Relaxed structures from a DFT study of an O vacancy near the interface of amorphous HfO2 on amorphous In2O3

They can include metastable forms and reference structures, such as a clean host or a free molecule. Learned potentials proposed many of the starting structures, and made any amorphous part.

A reaction's end (Hf40In52O157), relaxed in r2SCAN:
249
Lattice="11 0 0 0 11 0 0 0 26.2338" pbc="T T T"
O 10.888 9.498 -0.001
O 9.534 7.137 0.239
Hf 7.72 8.143 0.197
Hf 5.632 5.462 0.335
O 5.85 9.46 0.255
O 0.015 4.589 0.423
In 1.843 5.701 0.535
O 3.938 6.436 0.508
In 9.854 0.249 0.623
O 1.085 0.836 0.573
O 7.746 0.887 0.741
O 2.738 3.687 1.001
O 2.8 9.669 1.105
In 5.748 0.345 1.392
In 4.322 8.283 1.391
In 0.783 2.932 1.451
O 3.799 1.273 1.591
O 6.561 7.146 1.624
O 8.692 9.341 1.633
O 9.932 1.99 1.891
In 10.744 8.309 1.867
In 7.954 2.862 2.058
O 5.595 4.599 2.119
O 1.533 7.225 2.067
In 2.146 0.15 2.446
O 6.119 2.021 2.641
In 4.2 3.063 2.709
O 1.032 4.737 2.931
O 8.259 4.688 3.143
O 0.212 10.176 3.057
O 5.676 10.16 3.213
O 1.399 1.946 3.312
In 7.546 9.186 3.316
O 4.303 7.465 3.364
In 6.475 5.955 3.46
In 10.186 5.342 3.657
O 10.024 7.463 3.718
In 2.391 6.405 3.774
In 10.32 1.385 3.921
O 8.284 1.937 4.071
O 3.505 4.501 4.197
O 7.138 7.602 4.495
O 2.724 10.514 4.477
In 6.385 0.925 4.556
O 4.369 1.993 4.639
In 1.572 3.592 4.715
O 10.43 3.39 4.764
In 4.295 9.017 4.826
O 7.98 10.39 4.944
In 0.823 9.525 4.992
O 2.285 8.002 5.257
In 8.313 3.602 5.436
O 6.428 5.03 5.417
O 1.253 5.573 5.59
In 8.928 7.54 5.623
O 10.805 0.444 5.722
O 9.257 5.515 5.72
In 4.833 3.714 5.811
In 3.264 0.861 6.099
O 5.187 10.684 6.125
O 6.728 2.4 6.176
O 1.844 2.482 6.48
O 10.404 8.836 6.458
O 4.656 7.908 6.624
In 9.068 10.529 6.673
In 2.658 6.69 6.98
In 10.744 5.021 7.109
In 6.032 6.323 7.154
O 7.605 7.878 7.213
O 4.201 5.18 7.254
O 4.274 2.347 7.436
O 9.605 3.137 7.417
In 0.221 1.694 7.547
In 6.06 1.347 7.819
In 5.793 9.302 7.858
O 1.595 4.976 8.145
O 7.486 10.773 8.093
O 10.275 0.008 8.391
O 10.167 6.591 8.421
In 2.979 3.536 8.534
O 7.297 5.143 8.609
O 1.784 7.645 8.59
In 0.214 8.964 8.624
O 4.735 10.914 8.921
In 8.237 7.131 9.14
O 5.947 7.61 9.12
O 1.494 2.077 9.33
In 8.674 3.481 9.343
In 2.646 0.237 9.514
O 6.63 2.378 9.565
In 0.822 5.983 9.799
O 9.454 8.853 9.755
O 10.492 4.294 9.889
In 8.658 10.814 10.01
O 4.019 4.104 10.218
In 6.007 4.46 10.168
O 1.327 9.876 10.342
O 9.319 1.793 10.609
In 5.588 0.785 10.77
O 6.644 9.969 10.856
In 0.347 2.838 11.098
O 7.884 7.271 11.237
In 5.639 7.965 11.171
O 3.601 0.967 11.267
O 7.822 4.252 11.283
O 3.53 7.392 11.266
O 1.643 4.751 11.532
O 0.413 7.152 11.461
O 5.706 5.853 11.742
In 9.639 8.26 11.868
In 1.964 8.598 11.863
In 3.635 5.388 11.987
O 8.98 10.294 12.092
In 8.257 2.574 12.411
O 6.658 1.227 12.46
O 1.05 1.687 12.781
O 10.202 3.68 12.835
In 7.646 5.817 12.772
In 3.124 2.12 12.921
In 0.204 5.515 12.992
O 4.396 3.682 13.142
O 5.795 8.645 13.194
In 7.077 10.278 13.157
O 0.179 9.025 13.32
O 9.472 6.772 13.454
O 3.099 9.06 13.552
In 10.207 10.822 13.668
O 9.241 1.614 14.019
O 7.179 3.514 14.154
O 3.973 6.089 14.185
O 1.487 4.09 14.281
O 3.669 0.997 14.576
Hf 0.142 2.674 14.561
O 6.688 6.032 14.604
Hf 4.508 8.108 14.735
O 8.772 9.374 14.659
Hf 5.362 4.333 14.817
O 0.786 6.515 14.771
In 2.226 10.452 14.784
O 6.874 0.366 15.124
O 0.495 0.571 15.158
Hf 10.45 8.008 15.176
Hf 2.415 5.539 15.544
Hf 7.922 2.241 15.609
O 9.669 3.649 15.64
O 1.184 8.894 15.738
O 6.191 8.46 15.833
O 3.562 3.872 15.935
O 3.843 9.778 16.079
Hf 4.909 0.64 16.19
O 5.882 2.628 16.25
O 9.205 6.548 16.282
O 3.337 7.222 16.351
Hf 7.125 6.848 16.466
Hf 8.046 10.088 16.491
O 9.123 0.839 16.568
O 0.892 2.478 16.591
O 5.67 5.373 16.727
O 10.014 9.369 16.895
Hf 9.388 4.745 17.28
Hf 0.082 0.809 17.404
O 1.728 5.089 17.388
Hf 2.266 8.571 17.386
O 8.025 3.245 17.472
O 6.236 10.746 17.478
O 3.639 1.19 17.618
Hf 2.556 3.153 17.651
O 7.816 8.389 17.771
O 1.487 10.449 17.906
Hf 6.229 4 18.011
O 0.652 7.516 18.118
O 7.639 5.626 18.249
O 4.389 3.451 18.561
O 10.598 4.475 18.789
Hf 9.912 8.642 18.811
O 8.471 10.407 18.809
O 10.064 1.593 19.035
O 1.484 1.711 18.955
Hf 6.562 9.698 19.127
O 3.168 9.079 19.2
Hf 2.914 0.186 19.376
Hf 1.2 5.854 19.365
O 5.829 7.86 19.362
O 2.123 3.923 19.646
O 3.14 6.297 19.568
O 9.058 7.203 19.895
O 4.96 10.75 19.909
Hf 0.229 2.957 20.138
O 6.125 4.48 20.087
Hf 7.144 6.416 20.205
O 10.489 9.922 20.247
Hf 8.94 0.614 20.426
Hf 4.083 3.687 20.53
Hf 4.024 7.696 20.5
O 7.202 1.812 20.592
O 0.506 7.44 20.641
O 3.658 1.723 20.79
O 7.186 10.253 21.057
O 0.279 4.929 21.189
O 1.921 10.775 21.209
O 9.578 2.503 21.346
O 8.425 5.146 21.284
Hf 5.623 0.792 21.538
O 5.481 6.67 21.493
Hf 0.849 9.116 21.721
Hf 7.448 3.501 21.832
Hf 9.901 6.542 21.831
O 1.087 2.488 21.998
O 3.193 4.737 21.989
O 7.804 7.606 21.985
O 2.788 8.088 22.034
O 5.37 2.862 22.153
O 9.329 0.137 22.375
O 10.019 8.536 22.629
O 4.26 10.934 22.728
Hf 2.472 1.077 22.824
Hf 8.054 9.569 22.88
Hf 1.318 4.458 23.025
O 6.459 4.795 23.191
O 0.666 6.477 23.204
Hf 10.234 1.804 23.288
Hf 6.482 6.816 23.362
O 6.79 0.334 23.517
O 8.207 2.786 23.516
Hf 4.444 4.407 23.62
O 6.17 8.845 23.633
O 0.815 0.615 23.826
O 2.997 2.831 23.821
O 1.167 9.055 23.808
O 9.232 6.287 23.882
O 4.558 6.449 23.938
O 10.754 3.673 24.013
Hf 2.635 7.325 23.99
O 2.502 5.238 24.518
Hf 5.041 10.315 24.531
Hf 10.488 7.882 24.667
O 8.6 9.02 24.789
O 3.15 0.436 24.864
O 3.541 8.919 24.904
O 9.367 1.138 25.022
Hf 7.441 1.788 25.11
In 9.422 4.787 25.354
O 6.902 6.561 25.392
O 5.002 3.878 25.504
O 5.5 1.128 25.588
O 1.3 7.395 25.601
Hf 1.798 10.09 25.557
In 3.553 2.244 25.882
O 7.844 3.633 26.207

A reaction's end (H2Hf40In52O157), relaxed in HSE06:
251
Lattice="11 0 0 0 11 0 0 0 26.2338" pbc="T T T"
Hf 7.726 8.13 0.219
Hf 5.577 5.527 0.327
O 9.533 7.154 0.261
O 5.811 9.464 0.266
O 0.028 4.548 0.399
In 1.815 5.685 0.541
O 3.881 6.476 0.496
In 9.87 0.247 0.622
O 1.077 0.861 0.558
O 7.774 0.821 0.708
O 2.738 3.683 0.99
O 2.75 9.698 1.081
In 5.762 0.366 1.379
In 4.258 8.322 1.36
In 0.788 2.922 1.457
O 3.808 1.286 1.592
O 6.527 7.134 1.593
O 8.674 9.306 1.67
O 9.941 1.964 1.911
In 10.735 8.303 1.858
In 8.005 2.892 2.03
O 5.586 4.655 2.108
O 1.504 7.201 2.052
In 2.126 0.162 2.423
O 6.169 2.069 2.55
In 4.228 3.115 2.647
O 1.028 4.729 2.932
O 8.34 4.753 3.008
O 0.22 10.163 3.014
O 5.686 10.257 3.237
O 1.398 1.944 3.315
O 4.231 7.585 3.329
In 7.522 9.267 3.344
In 6.605 5.943 3.408
In 10.213 5.356 3.675
In 2.396 6.429 3.751
O 10.128 7.483 3.776
In 10.319 1.419 3.95
O 8.292 2.036 4.075
O 3.49 4.525 4.183
O 7.194 7.615 4.435
In 6.429 1.012 4.514
O 4.473 2.089 4.542
O 2.674 10.526 4.495
In 1.575 3.605 4.71
O 10.448 3.4 4.795
In 4.251 9.051 4.83
In 0.746 9.462 4.93
O 7.948 10.472 4.958
O 2.252 7.996 5.255
O 6.473 5.072 5.387
In 8.342 3.6 5.523
O 1.256 5.554 5.608
In 8.93 7.531 5.614
O 10.759 0.404 5.708
O 9.269 5.515 5.716
In 4.865 3.798 5.771
In 3.327 0.988 5.878
O 6.719 2.428 6.188
O 5.091 10.752 6.152
O 1.81 2.349 6.411
O 10.382 8.829 6.473
O 4.659 7.971 6.618
In 9.028 10.509 6.696
In 2.642 6.656 6.95
In 10.744 5.044 7.121
In 6.035 6.385 7.125
O 4.224 5.235 7.222
O 7.615 7.867 7.202
O 4.238 2.396 7.344
O 9.601 3.168 7.44
H 2.596 9.981 7.435
In 0.17 1.681 7.527
In 5.998 1.378 7.808
H 2.512 9.309 7.774
In 5.709 9.37 7.899
O 7.418 10.791 8.106
O 1.596 4.933 8.155
O 10.271 10.979 8.391
In 2.994 3.517 8.542
O 10.168 6.596 8.463
O 1.752 7.623 8.543
O 7.292 5.177 8.623
In 0.129 8.881 8.626
O 4.588 0.004 8.978
In 8.206 7.149 9.139
O 5.932 7.682 9.119
O 1.519 2.02 9.309
In 8.667 3.497 9.366
O 6.583 2.405 9.552
In 2.636 0.309 9.846
In 0.834 5.951 9.809
O 9.41 8.867 9.779
O 10.5 4.273 9.912
In 8.615 10.821 10.028
O 4.022 4.13 10.198
In 6.005 4.489 10.154
O 1.356 9.82 10.323
O 9.295 1.796 10.616
In 5.592 0.871 10.792
O 6.588 10.024 10.851
In 0.331 2.826 11.111
O 7.863 7.294 11.235
In 5.613 7.99 11.168
O 7.805 4.255 11.305
O 3.514 7.396 11.275
O 0.39 7.144 11.441
O 3.66 1.049 11.461
O 1.648 4.765 11.545
O 5.7 5.88 11.712
In 9.621 8.251 11.876
In 1.932 8.557 11.891
In 3.647 5.397 11.98
O 8.942 10.269 12.119
In 8.267 2.589 12.435
O 6.691 1.243 12.469
In 7.627 5.846 12.749
O 1.057 1.692 12.76
O 10.209 3.674 12.852
In 0.197 5.502 12.981
In 3.078 2.221 13.072
O 4.427 3.714 13.142
In 7.033 10.293 13.138
O 5.776 8.661 13.186
O 0.156 9.005 13.316
O 9.469 6.75 13.436
O 3.079 9.065 13.545
In 10.148 10.769 13.722
O 9.251 1.598 14.023
O 7.189 3.474 14.188
O 3.969 6.092 14.18
O 1.534 4.023 14.265
O 3.638 1.005 14.64
Hf 0.137 2.643 14.559
O 6.703 5.998 14.59
Hf 4.49 8.1 14.731
O 8.781 9.319 14.688
Hf 5.393 4.319 14.825
O 0.781 6.459 14.76
In 2.224 10.438 14.791
O 6.884 0.33 15.131
O 0.492 0.544 15.135
Hf 10.451 7.968 15.182
Hf 2.427 5.509 15.533
Hf 7.931 2.205 15.623
O 9.683 3.607 15.661
O 1.183 8.866 15.727
O 6.174 8.411 15.822
O 3.587 3.859 15.931
O 3.84 9.756 16.073
Hf 4.918 0.617 16.209
O 5.894 2.591 16.27
O 9.206 6.508 16.279
O 3.326 7.202 16.34
Hf 7.129 6.822 16.46
Hf 8.058 10.053 16.504
O 9.142 0.797 16.565
O 0.92 2.44 16.577
O 5.692 5.343 16.721
O 10.016 9.312 16.91
Hf 9.387 4.715 17.287
Hf 0.099 0.792 17.405
O 1.746 5.056 17.379
Hf 2.266 8.551 17.38
O 8.03 3.215 17.479
O 6.247 10.709 17.482
O 3.661 1.162 17.641
Hf 2.572 3.128 17.649
O 7.801 8.358 17.764
O 1.496 10.427 17.9
Hf 6.238 3.973 18.015
O 0.661 7.484 18.109
O 7.641 5.597 18.251
O 4.4 3.431 18.564
O 10.614 4.447 18.776
Hf 9.928 8.606 18.83
O 8.482 10.365 18.811
O 1.498 1.689 18.945
O 10.082 1.56 19.029
Hf 6.571 9.664 19.131
O 3.176 9.059 19.188
Hf 2.925 0.159 19.383
Hf 1.21 5.827 19.353
O 5.832 7.834 19.378
O 2.137 3.899 19.637
O 3.134 6.294 19.562
O 9.036 7.19 19.904
O 4.972 10.71 19.924
Hf 0.244 2.932 20.131
O 6.13 4.453 20.088
Hf 7.14 6.388 20.221
O 10.501 9.903 20.248
Hf 8.956 0.582 20.425
Hf 4.096 3.651 20.531
Hf 4.021 7.681 20.502
O 7.219 1.786 20.604
O 0.478 7.427 20.614
O 3.67 1.69 20.792
O 7.205 10.227 21.052
O 0.288 4.903 21.169
O 1.929 10.745 21.212
O 9.608 2.454 21.335
O 8.431 5.118 21.284
Hf 5.648 0.758 21.545
O 5.471 6.654 21.497
Hf 0.848 9.088 21.725
Hf 7.444 3.48 21.839
Hf 9.905 6.517 21.833
O 1.11 2.466 21.986
O 3.211 4.709 21.978
O 7.803 7.565 22.008
O 2.775 8.069 22.029
O 5.38 2.833 22.147
O 9.34 0.1 22.371
O 10.015 8.502 22.629
O 4.27 10.922 22.729
Hf 2.501 1.068 22.809
Hf 8.054 9.542 22.883
Hf 1.333 4.441 23.001
O 6.453 4.783 23.181
O 0.692 6.46 23.157
Hf 10.253 1.768 23.275
Hf 6.456 6.808 23.37
O 6.795 0.303 23.506
O 8.226 2.748 23.498
Hf 4.441 4.392 23.626
O 6.158 8.835 23.622
O 0.848 0.586 23.816
O 3.014 2.818 23.816
O 1.148 9.027 23.812
O 9.282 6.245 23.903
O 10.775 3.638 23.984
O 4.548 6.435 23.957
Hf 2.611 7.309 23.996
O 2.504 5.219 24.491
Hf 5.037 10.303 24.538
Hf 10.475 7.864 24.676
O 8.584 8.985 24.785
O 3.17 0.448 24.86
O 3.508 8.928 24.896
O 9.401 1.106 25.005
Hf 7.474 1.748 25.105
In 9.456 4.716 25.32
O 6.897 6.558 25.385
O 5 3.897 25.516
Hf 1.775 10.13 25.519
O 5.518 1.125 25.575
O 1.265 7.334 25.582
In 3.575 2.245 25.879
O 7.916 3.56 26.174
O 10.886 9.5 26.225

A reaction's end (H2Hf40In52O157), relaxed in HSE06:
251
Lattice="11 0 0 0 11 0 0 0 26.2338" pbc="T T T"
O 10.917 9.535 0.037
Hf 7.724 8.192 0.22
O 5.837 9.54 0.235
Hf 5.438 5.633 0.263
O 9.524 7.224 0.304
O 10.979 4.604 0.419
In 9.855 0.273 0.615
O 1.082 0.904 0.551
O 3.78 6.61 0.581
O 7.754 0.9 0.731
In 1.728 5.784 0.764
O 2.709 3.756 0.985
O 2.808 9.746 1.076
In 5.742 0.439 1.354
In 0.775 2.948 1.402
In 4.341 8.416 1.505
O 3.802 1.375 1.552
O 6.438 7.309 1.649
O 8.67 9.402 1.665
O 9.927 2.013 1.867
In 10.69 8.42 1.944
In 7.963 2.907 2.006
O 5.527 4.75 2.045
O 1.461 7.362 2.21
In 2.148 0.225 2.391
O 6.111 2.132 2.591
In 4.18 3.201 2.638
O 1.007 4.839 2.874
O 8.234 4.749 3.055
O 0.205 10.266 3.108
O 5.664 10.252 3.137
O 1.383 2.02 3.292
In 7.477 9.243 3.31
In 6.506 6.009 3.404
O 4.235 7.649 3.475
In 10.146 5.376 3.59
O 9.896 7.45 3.679
In 10.304 1.474 3.887
In 2.38 6.579 3.886
O 8.273 2.044 4.045
O 3.457 4.655 4.159
O 2.784 10.573 4.313
In 6.353 1.05 4.492
O 4.304 2.196 4.544
O 7.106 7.656 4.494
O 10.428 3.479 4.703
In 1.563 3.701 4.657
In 4.317 9.165 4.949
O 7.925 10.498 4.87
In 0.917 9.744 5.053
In 8.292 3.65 5.436
O 6.417 5.128 5.377
O 2.285 8.145 5.43
O 1.256 5.665 5.607
In 8.9 7.53 5.592
O 10.701 0.533 5.688
O 9.254 5.519 5.72
In 4.804 3.858 5.762
In 3.227 1.014 5.937
O 5.145 10.953 5.987
O 6.686 2.493 6.142
O 10.36 8.897 6.336
O 1.748 2.619 6.461
In 8.989 10.574 6.589
O 4.744 8.171 6.769
H 2.036 10.905 6.772
In 10.759 4.991 7.079
In 6.016 6.46 7.106
In 2.625 6.766 7.063
O 4.198 5.358 7.165
O 4.214 2.471 7.326
O 7.666 7.85 7.256
O 9.634 3.116 7.395
In 0.222 1.639 7.506
In 5.937 1.341 7.705
O 7.456 10.821 8.002
O 1.59 5.01 8.166
O 10.193 6.622 8.343
In 5.822 9.333 8.252
O 10.238 10.945 8.32
In 0.044 8.815 8.394
In 2.903 3.498 8.507
O 7.327 5.082 8.583
O 1.721 7.682 8.69
H 1.846 10.094 8.708
O 4.639 0.015 8.879
In 8.244 7.026 9.141
O 5.934 7.433 9.161
O 1.453 2.05 9.322
In 8.63 3.393 9.295
O 6.587 2.329 9.479
O 10.408 4.338 9.827
In 0.781 5.998 9.808
O 9.486 8.787 9.758
In 2.399 0.19 9.939
In 8.647 10.727 9.951
O 3.996 4.147 10.12
In 5.994 4.425 10.094
O 6.61 9.831 10.404
O 9.335 1.711 10.553
In 5.617 0.693 10.693
In 0.32 2.957 11.041
O 7.771 4.106 11.247
O 7.891 7.173 11.219
In 5.688 7.868 11.222
O 3.684 1.012 11.313
O 3.526 7.388 11.358
O 1.146 10.263 11.382
O 1.611 4.759 11.499
O 0.402 7.13 11.487
O 5.707 5.768 11.72
In 3.632 5.336 11.941
In 9.607 8.167 11.912
In 1.924 8.477 12.082
O 8.992 10.201 12.074
O 6.759 0.978 12.354
In 8.259 2.442 12.374
O 1.076 1.789 12.65
In 7.667 5.655 12.742
O 10.176 3.643 12.787
In 10.779 10.968 12.927
In 3.153 2.074 12.993
In 0.18 5.461 13.037
O 4.38 3.659 13.114
O 5.836 8.709 13.161
O 9.433 6.624 13.411
O 0.028 8.923 13.434
In 7.277 10.201 13.377
O 3.104 9.012 13.676
O 9.311 1.477 13.917
O 7.182 3.457 14.081
O 3.972 6.031 14.169
O 1.449 4.044 14.282
Hf 0.11 2.586 14.538
O 6.688 6.002 14.549
O 3.728 0.955 14.606
O 0.797 6.519 14.745
Hf 4.53 8.016 14.732
Hf 5.367 4.312 14.797
O 8.612 9.103 14.842
O 0.56 0.514 14.886
In 2.286 10.421 14.92
O 6.933 0.359 15.164
Hf 10.464 8.056 15.206
Hf 2.393 5.503 15.525
Hf 7.97 2.22 15.555
O 9.681 3.599 15.61
O 1.212 8.862 15.812
O 3.571 3.849 15.914
O 6.097 8.368 15.901
Hf 4.952 0.61 16.231
O 5.917 2.613 16.218
O 3.874 9.757 16.174
O 9.269 6.498 16.294
O 3.331 7.178 16.325
Hf 7.19 6.841 16.41
O 0.919 2.335 16.545
Hf 8.126 10.107 16.549
O 9.184 0.871 16.554
O 5.725 5.354 16.677
O 10.102 9.485 16.982
Hf 9.412 4.707 17.267
Hf 0.085 0.722 17.431
O 8.035 3.228 17.427
O 1.708 5.03 17.364
Hf 2.326 8.524 17.431
O 6.29 10.723 17.493
O 3.685 1.185 17.638
Hf 2.565 3.106 17.628
O 7.865 8.372 17.763
O 1.57 10.419 17.916
Hf 6.249 3.994 17.976
O 0.671 7.493 18.148
O 7.658 5.609 18.23
O 4.399 3.466 18.533
O 10.609 4.429 18.786
O 8.487 10.382 18.841
O 1.513 1.678 18.949
Hf 9.953 8.61 18.85
O 10.11 1.53 19.042
Hf 6.583 9.666 19.14
O 3.209 9.049 19.258
Hf 2.947 0.156 19.392
Hf 1.205 5.821 19.364
O 5.85 7.837 19.427
O 3.133 6.306 19.549
O 2.144 3.896 19.624
O 9.061 7.179 19.914
O 5.002 10.75 19.902
Hf 0.263 2.923 20.129
O 6.148 4.461 20.067
Hf 7.159 6.387 20.216
O 10.518 9.891 20.272
Hf 8.961 0.589 20.444
Hf 4.109 3.656 20.506
O 7.237 1.793 20.609
Hf 4.032 7.646 20.554
O 0.501 7.423 20.658
O 3.677 1.7 20.796
O 7.207 10.233 21.064
O 0.305 4.911 21.172
O 1.95 10.734 21.227
O 9.624 2.46 21.335
O 8.438 5.13 21.307
Hf 5.659 0.77 21.542
O 5.495 6.628 21.554
Hf 7.458 3.486 21.838
Hf 0.869 9.081 21.762
O 3.233 4.724 21.95
Hf 9.91 6.534 21.854
O 1.119 2.466 21.991
O 7.823 7.586 22.005
O 5.398 2.851 22.133
O 2.787 8.024 22.088
O 9.351 0.108 22.381
O 10.029 8.513 22.659
O 4.285 10.925 22.721
Hf 2.518 1.071 22.807
Hf 8.063 9.551 22.89
Hf 1.347 4.453 23
O 6.488 4.771 23.218
O 0.64 6.444 23.219
Hf 10.273 1.769 23.272
Hf 6.542 6.79 23.408
O 6.807 0.309 23.502
O 8.255 2.759 23.494
Hf 4.455 4.415 23.604
O 6.189 8.823 23.648
O 0.862 0.574 23.809
O 3.028 2.834 23.8
O 9.203 6.275 23.923
O 1.155 9.002 23.861
O 10.797 3.636 23.998
O 4.632 6.43 24.102
Hf 2.631 7.301 24.075
O 2.551 5.232 24.433
Hf 5.054 10.311 24.542
Hf 10.478 7.866 24.72
O 8.604 9.027 24.806
O 3.181 0.473 24.857
O 3.521 8.954 24.889
O 9.4 1.099 24.999
Hf 7.479 1.766 25.089
In 9.444 4.707 25.289
O 5.52 1.175 25.546
O 4.969 3.943 25.521
O 6.912 6.584 25.46
Hf 1.804 10.147 25.529
O 1.257 7.308 25.638
In 3.565 2.299 25.858
O 7.931 3.553 26.155

A reaction's end (Hf40In52O157), relaxed in HSE06:
249
Lattice="11 0 0 0 11 0 0 0 26.2338" pbc="T T T"
O 10.877 9.499 0.02
Hf 7.722 8.112 0.234
O 9.528 7.151 0.277
O 5.794 9.441 0.3
O 0.013 4.55 0.418
Hf 5.612 5.487 0.365
In 1.819 5.674 0.549
O 3.909 6.438 0.515
In 9.842 0.241 0.631
O 1.062 0.854 0.577
O 7.745 0.862 0.745
O 2.729 3.672 1.003
O 2.731 9.706 1.095
In 4.207 8.303 1.349
In 5.746 0.342 1.41
In 0.778 2.913 1.453
O 3.801 1.281 1.611
O 6.592 7.066 1.618
O 8.67 9.333 1.668
O 9.93 1.958 1.914
In 10.749 8.312 1.886
In 7.968 2.835 2.059
O 5.588 4.605 2.143
O 1.526 7.207 2.061
In 2.13 0.164 2.456
O 6.131 2.023 2.64
In 4.213 3.069 2.72
O 1.026 4.732 2.929
O 8.303 4.66 3.12
O 0.234 10.152 3.08
O 1.383 1.951 3.314
O 4.236 7.582 3.326
O 5.704 10.216 3.253
In 6.583 5.917 3.446
In 7.542 9.227 3.355
In 10.203 5.336 3.663
O 10.056 7.437 3.724
In 2.394 6.435 3.774
In 10.322 1.414 3.947
O 8.291 1.958 4.088
O 3.496 4.527 4.185
O 7.198 7.588 4.458
O 2.721 10.551 4.501
In 6.386 0.956 4.569
O 4.371 2.036 4.657
In 1.585 3.608 4.705
O 10.444 3.4 4.787
In 4.276 9.064 4.825
In 0.839 9.556 5.017
O 7.985 10.417 4.97
O 2.28 8.018 5.272
O 6.436 5.046 5.414
In 8.331 3.602 5.457
O 1.261 5.584 5.586
In 8.961 7.535 5.619
O 10.8 0.46 5.728
O 9.263 5.511 5.709
In 4.828 3.76 5.807
In 3.272 0.89 6.14
O 5.198 10.738 6.124
O 6.74 2.425 6.177
O 1.844 2.511 6.467
O 10.41 8.854 6.455
O 4.69 7.968 6.602
In 9.084 10.535 6.682
In 2.639 6.711 6.977
In 10.757 5.019 7.088
In 6.035 6.364 7.141
O 4.199 5.251 7.219
O 7.627 7.873 7.191
O 4.293 2.418 7.439
O 9.636 3.151 7.443
In 0.249 1.705 7.552
In 6.07 1.38 7.807
In 5.819 9.341 7.835
O 7.509 10.799 8.087
O 1.588 4.99 8.152
O 10.29 0.03 8.39
O 10.138 6.538 8.412
In 2.975 3.563 8.542
O 7.29 5.163 8.616
O 1.737 7.648 8.567
In 0.257 9.045 8.645
O 4.789 10.945 8.894
In 8.248 7.148 9.12
O 5.972 7.661 9.099
O 1.5 2.117 9.334
In 2.675 0.268 9.434
In 8.69 3.498 9.359
O 6.644 2.397 9.551
O 9.489 8.866 9.745
In 0.78 5.996 9.788
O 10.484 4.304 9.944
In 8.668 10.814 10.02
O 4.034 4.153 10.191
In 6.02 4.469 10.16
O 1.4 9.903 10.326
O 9.312 1.793 10.609
In 5.619 0.791 10.737
O 6.661 9.979 10.841
In 0.373 2.859 11.109
In 5.649 7.974 11.149
O 3.639 0.994 11.197
O 7.906 7.283 11.212
O 7.813 4.246 11.299
O 3.553 7.411 11.267
O 0.427 7.181 11.447
O 1.649 4.797 11.531
O 5.718 5.872 11.716
In 1.979 8.607 11.837
In 9.652 8.264 11.863
In 3.645 5.405 11.967
O 8.97 10.28 12.107
O 6.665 1.223 12.436
In 8.264 2.569 12.413
In 7.651 5.839 12.741
O 1.125 1.758 12.77
O 10.212 3.68 12.839
In 3.192 2.083 12.884
In 0.215 5.52 12.99
O 4.384 3.696 13.125
In 7.055 10.283 13.135
O 5.776 8.665 13.168
O 0.155 9.028 13.329
O 9.481 6.759 13.426
O 3.075 9.075 13.534
In 10.143 10.779 13.737
O 9.25 1.607 14.01
O 7.163 3.456 14.158
O 3.979 6.093 14.181
O 1.456 4.128 14.306
Hf 0.155 2.673 14.537
O 3.687 0.978 14.557
O 6.719 5.983 14.581
Hf 4.484 8.113 14.716
O 8.755 9.341 14.672
Hf 5.37 4.317 14.803
O 0.799 6.533 14.76
In 2.221 10.454 14.774
O 6.879 0.344 15.12
O 0.5 0.572 15.129
Hf 10.453 7.991 15.173
Hf 2.42 5.537 15.537
Hf 7.927 2.221 15.61
O 9.665 3.611 15.653
O 1.169 8.915 15.742
O 6.169 8.416 15.804
O 3.568 3.872 15.928
O 3.831 9.777 16.064
Hf 4.909 0.629 16.188
O 5.883 2.606 16.259
O 9.199 6.516 16.275
O 3.32 7.237 16.332
Hf 7.122 6.825 16.446
Hf 8.041 10.064 16.497
O 9.134 0.805 16.559
O 0.91 2.466 16.578
O 5.679 5.351 16.703
O 9.991 9.314 16.901
Hf 9.378 4.721 17.277
Hf 0.089 0.819 17.401
O 1.742 5.083 17.387
Hf 2.255 8.577 17.379
O 8.015 3.226 17.473
O 6.232 10.722 17.472
O 3.636 1.174 17.614
Hf 2.561 3.151 17.644
O 7.78 8.371 17.763
O 1.469 10.445 17.922
Hf 6.222 3.986 18.002
O 0.653 7.508 18.119
O 7.624 5.609 18.244
O 4.389 3.434 18.567
O 10.602 4.46 18.777
Hf 9.908 8.621 18.825
O 8.468 10.38 18.814
O 1.489 1.713 18.948
O 10.072 1.571 19.037
Hf 6.556 9.684 19.128
O 3.172 9.082 19.188
Hf 2.911 0.181 19.38
Hf 1.196 5.844 19.356
O 5.82 7.856 19.387
O 2.125 3.918 19.643
O 3.121 6.311 19.572
O 9.024 7.203 19.908
O 4.963 10.742 19.919
Hf 0.232 2.947 20.136
O 6.119 4.463 20.085
Hf 7.127 6.399 20.216
O 10.478 9.909 20.26
Hf 8.947 0.589 20.434
Hf 4.084 3.667 20.534
Hf 4.008 7.701 20.505
O 7.21 1.796 20.62
O 0.466 7.435 20.629
O 3.654 1.705 20.803
O 7.189 10.237 21.062
O 0.271 4.912 21.18
O 1.914 10.759 21.217
O 9.597 2.462 21.349
O 8.415 5.13 21.288
Hf 5.633 0.772 21.549
O 5.459 6.664 21.492
Hf 0.831 9.1 21.733
Hf 7.429 3.494 21.848
Hf 9.89 6.528 21.84
O 1.095 2.476 21.997
O 3.192 4.713 21.988
O 7.791 7.573 22.021
O 2.761 8.09 22.035
O 5.368 2.846 22.152
O 9.325 0.109 22.385
O 10.002 8.509 22.643
O 4.26 10.932 22.743
Hf 2.486 1.078 22.816
Hf 8.043 9.548 22.895
Hf 1.318 4.447 23.01
O 6.434 4.796 23.188
O 0.684 6.469 23.167
Hf 10.236 1.777 23.287
Hf 6.427 6.821 23.37
O 6.784 0.318 23.53
O 8.21 2.771 23.519
Hf 4.423 4.403 23.636
O 6.144 8.85 23.632
O 0.832 0.598 23.83
O 3.005 2.822 23.828
O 1.132 9.036 23.828
O 9.281 6.245 23.918
O 4.516 6.451 23.934
O 10.765 3.64 24.003
Hf 2.593 7.317 23.998
O 2.491 5.222 24.506
Hf 5.021 10.307 24.55
Hf 10.466 7.861 24.691
O 8.574 8.984 24.8
O 3.157 0.455 24.874
O 3.494 8.931 24.919
O 9.37 1.113 25.023
Hf 7.449 1.761 25.114
In 9.441 4.715 25.336
O 6.867 6.567 25.387
O 5.004 3.888 25.518
Hf 1.758 10.143 25.533
O 5.506 1.113 25.607
O 1.258 7.33 25.599
In 3.573 2.25 25.895
O 7.882 3.585 26.211
